Relaxed crystal structures

Ca2InSn2 (P4/mnc), relaxed in r2SCAN:
{"group": "P4/mnc", "cell": {"a": 7.755, "c": 9.59}, "sites": [["Ca", "8h", 0.1675, 0.3309, 0], ["In", "4e", 0, 0, 0.2001], ["Sn", "8g", 0.1339, 0.6339, 0.25]]}

Cs4LiInSn3 (Cc), relaxed in r2SCAN:
{"group": "Cc", "cell": {"a": 16.535, "b": 7.112, "c": 16.283, "beta": 123.21}, "sites": [["Cs", "4a", 0.2556, 0.6564, 0.364], ["Cs", "4a", 0.7507, 0.6497, 0.1553], ["Cs", "4a", 0.1007, 0.3182, 0.5128], ["Cs", "4a", 0.9023, 0.3135, 1.0061], ["Li", "4a", -0.001, 0.4867, 0.2589], ["In", "4a", 0.1096, 0.1356, 0.2937], ["Sn", "4a", 0.8949, 0.1235, 0.2248], ["Sn", "4a", 0.0293, 0.8409, 0.364], ["Sn", "4a", 0.9789, 0.8409, 0.1565]]}

K4LiInSn3 (Cc), relaxed in r2SCAN:
{"group": "Cc", "cell": {"a": 15.237, "b": 6.929, "c": 15.065, "beta": 123.22}, "sites": [["K", "4a", 0.2556, 0.6537, 0.364], ["K", "4a", 0.7533, 0.6556, 0.1561], ["K", "4a", 0.1037, 0.3041, 0.5108], ["K", "4a", 0.905, 0.3032, 0.0094], ["Li", "4a", 0.9999, 0.4772, 0.2595], ["In", "4a", 0.1216, 0.1291, 0.2984], ["Sn", "4a", 0.8873, 0.1174, 0.2211], ["Sn", "4a", 0.0329, 0.8297, 0.3731], ["Sn", "4a", 0.9799, 0.8292, 0.1489]]}

Cs4AuInSn3 (Cc), relaxed in r2SCAN:
{"group": "Cc", "cell": {"a": 16.762, "b": 6.844, "c": 16.356, "beta": 123.24}, "sites": [["Cs", "4a", 0.2556, 0.6531, 0.364], ["Cs", "4a", 0.7624, 0.6463, 0.1628], ["Cs", "4a", 0.107, 0.3247, 0.5146], ["Cs", "4a", 0.9101, 0.3211, 0.013], ["Au", "4a", 0.0033, 0.4835, 0.2631], ["In", "4a", 0.1183, 0.1413, 0.2974], ["Sn", "4a", 0.903, 0.1307, 0.2315], ["Sn", "4a", 0.0376, 0.8378, 0.3705], ["Sn", "4a", 0.9839, 0.8378, 0.1594]]}

Cs3MgInSn3 (P21/m), relaxed in r2SCAN:
{"group": "P2_1/m", "cell": {"a": 6.767, "b": 7.737, "c": 14.159, "beta": 91.76}, "sites": [["Cs", "2e", 0.4407, 0.75, 0.24], ["Cs", "2e", 0.1657, 0.25, 0.5161], ["Cs", "2e", 0.15, 0.25, 0.9802], ["Mg", "2e", 0.3053, 0.25, 0.2428], ["In", "2e", 0.6632, 0.25, 0.3622], ["Sn", "2e", 0.6681, 0.25, 0.1314], ["Sn", "4f", 0.9419, 0.0493, 0.2516]]}

Cs4NaInSn3 (Cc), relaxed in r2SCAN:
{"group": "Cc", "cell": {"a": 16.348, "b": 7.579, "c": 16.26, "beta": 123.15}, "sites": [["Cs", "4a", 0.2556, 0.6642, 0.364], ["Cs", "4a", 0.7426, 0.6619, 0.1481], ["Cs", "4a", 0.0984, 0.3033, 0.5125], ["Cs", "4a", 0.8983, 0.2987, 0.0004], ["Na", "4a", 0.9958, 0.4837, 0.2552], ["In", "4a", 0.1102, 0.1237, 0.2937], ["Sn", "4a", 0.8871, 0.109, 0.2186], ["Sn", "4a", 0.0257, 0.8528, 0.3616], ["Sn", "4a", 0.9773, 0.8535, 0.1527]]}

Cs2K2LiInSn3 (Cc), relaxed in r2SCAN:
{"group": "Cc", "cell": {"a": 15.794, "b": 7.019, "c": 15.723, "beta": 122.45}, "sites": [["K", "4a", 0.2536, 0.6618, 0.362], ["K", "4a", 0.7634, 0.6687, 0.1657], ["Cs", "4a", 0.1142, 0.316, 0.5252], ["Cs", "4a", 0.9035, 0.3162, 0.0052], ["Li", "4a", 1.0051, 0.4869, 0.2648], ["In", "4a", 0.1171, 0.1371, 0.2881], ["Sn", "4a", 0.902, 0.1258, 0.2424], ["Sn", "4a", 0.0485, 0.8399, 0.3764], ["Sn", "4a", 0.9733, 0.8415, 0.1545]]}

Cs3KLiInSn3 (Cc), relaxed in r2SCAN:
{"group": "Cc", "cell": {"a": 16.166, "b": 7.054, "c": 16.029, "beta": 122.78}, "sites": [["K", "4a", 0.249, 0.6628, 0.36], ["Cs", "4a", 0.7565, 0.6484, 0.1605], ["Cs", "4a", 0.1085, 0.3228, 0.5204], ["Cs", "4a", 0.9042, 0.3125, 0.0066], ["Li", "4a", 0.0065, 0.4892, 0.2634], ["In", "4a", 0.1171, 0.1413, 0.297], ["Sn", "4a", 0.9019, 0.1271, 0.2387], ["Sn", "4a", 0.0414, 0.8393, 0.3713], ["Sn", "4a", 0.9802, 0.8484, 0.1573]]}

Cs2K2LiInSn3 (Cc), relaxed in r2SCAN:
{"group": "Cc", "cell": {"a": 16.019, "b": 7.026, "c": 15.557, "beta": 122.46}, "sites": [["Cs", "4a", 0.2606, 0.6456, 0.37], ["Cs", "4a", 0.7455, 0.6353, 0.1518], ["K", "4a", 0.0945, 0.3044, 0.5048], ["K", "4a", 0.9094, 0.2984, 0.0153], ["Li", "4a", 0.9972, 0.4744, 0.2586], ["In", "4a", 0.1149, 0.1242, 0.3055], ["Sn", "4a", 0.8876, 0.1107, 0.2128], ["Sn", "4a", 0.0195, 0.8293, 0.3655], ["Sn", "4a", 0.9886, 0.827, 0.1573]]}

Cs2K2LiInSn3 (P1), relaxed in r2SCAN:
{"group": "P1", "cell": {"a": 7.671, "b": 8.777, "c": 7.194, "alpha": 65.04, "beta": 89.93, "gamma": 62.94}, "sites": [["Cs", "1a", 0.518, 0.674, 0.456], ["Cs", "1a", 0.4577, 0.273, 0.15], ["K", "1a", 0.1969, 0.2804, 0.6075], ["K", "1a", 0.774, 0.6593, 0.9297], ["Li", "1a", -0.012, -0.0434, 0.5133], ["In", "1a", 0.0156, 0.1458, 0.0616], ["Sn", "1a", 0.9607, 0.7958, 0.2333], ["Sn", "1a", 0.211, 0.836, 0.9236], ["Sn", "1a", 0.7654, 0.1063, 0.785]]}
